Relaxed structures: Pm-3m KMgF3(110) on Fd-3m Ge(110)

1 cell of KMgF3(110) on 1 of Ge(110), with [001] along [1-10]; the film is strained by +1.3% and +1.3% in the plane and −0.7% along its normal. The learned potential PET-MAD placed the film on the substrate, for up to three pairs of terminations. DFT then relaxed up to 6 Å on each side of the interface, with the rest of the substrate held and the rest of the film rigid, and the same atoms of each slab alone.

The interface (21 F, 22 Ge, 2 H, 7 K and 7 Mg atoms), relaxed in r2SCAN+rVV10:
59
Lattice="4.0008 0 0 0 5.658 0 0 0 56" pbc="T T F"
H 0.011 1.942 6.956
H 2.002 5.136 6.952
Ge 0.004 2.852 8.198
Ge 2.004 4.229 8.198
Ge 2.004 0.001 10.17
Ge 0.004 1.418 10.169
Ge 0.002 2.829 12.172
Ge 2.003 4.246 12.171
Ge 2 0 14.172
Ge 0 1.415 14.172
Ge 0 2.829 16.173
Ge 2 4.244 16.173
Ge 2 0 18.173
Ge 0 1.415 18.173
Ge 0 2.829 20.174
Ge 2 4.244 20.174
Ge 2 0 22.174
Ge 0 1.415 22.174
Ge 3.998 2.829 24.176
Ge 1.998 4.246 24.179
Ge 3.997 1.372 26.163
Ge 1.997 5.622 26.205
Ge 3.997 3.082 27.902
Ge 1.996 4.453 28.379
F 0.001 2.114 29.777
K 2.003 0.762 31.029
Mg 0.004 3.419 31.207
F 2.004 3.446 31.337
F 0.003 4.976 32.375
F 0.004 2.065 32.603
Mg 0.003 0.591 33.902
F 2.004 0.574 33.929
K 2.004 3.418 33.958
F 0.003 1.97 35.341
F 0.003 4.797 35.271
K 2.004 0.58 36.703
Mg 0.004 3.409 36.703
F 2.004 3.409 36.703
F 0.004 1.995 38.09
F 0.004 4.824 38.09
Mg 0.004 0.58 39.477
F 2.004 0.58 39.477
K 2.004 3.409 39.477
F 0.004 1.995 40.864
F 0.004 4.824 40.864
K 2.004 0.58 42.252
Mg 0.004 3.409 42.252
F 2.004 3.409 42.252
F 0.004 1.995 43.639
F 0.004 4.824 43.639
Mg 0.005 0.591 45.045
F 2.004 0.567 45.042
K 2.004 3.448 45.014
F 0.002 2.099 46.293
F 0.002 4.957 46.58
Mg 0.004 3.357 47.738
F 2.004 3.623 47.835
K 2.002 0.74 47.995
F 0 1.99 49.011

The strained slab of Pm-3m KMgF3(110) alone (21 F, 7 K and 7 Mg atoms), relaxed in r2SCAN+rVV10:
35
Lattice="4.0008 0 0 0 5.658 0 0 0 33.6" pbc="T T F"
F 4 1.917 7.286
K 1.999 0.676 8.259
Mg 0 3.3 8.537
F 2.001 3.561 8.451
F 0.001 4.916 9.669
F 0.002 2.069 10.008
Mg 0.002 0.53 11.222
F 2.003 0.512 11.228
K 2.004 3.381 11.264
F 0.003 4.726 12.579
F 0.003 1.892 12.68
K 2.005 0.517 14.024
Mg 0.004 3.346 14.024
F 2.005 3.346 14.024
F 0.004 1.932 15.411
F 0.004 4.761 15.411
Mg 0.004 0.517 16.798
F 2.005 0.517 16.798
K 2.005 3.346 16.798
F 0.004 1.932 18.185
F 0.004 4.761 18.185
K 2.005 0.517 19.573
Mg 0.004 3.346 19.573
F 2.005 3.346 19.573
F 0.004 1.932 20.96
F 0.004 4.761 20.96
K 2.005 3.384 22.335
Mg 0.005 0.527 22.366
F 2.005 0.504 22.363
F 0.003 2.036 23.614
F 0.003 4.894 23.901
Mg 0.004 3.294 25.059
F 2.005 3.56 25.156
K 2.003 0.677 25.317
F 0.001 1.927 26.332
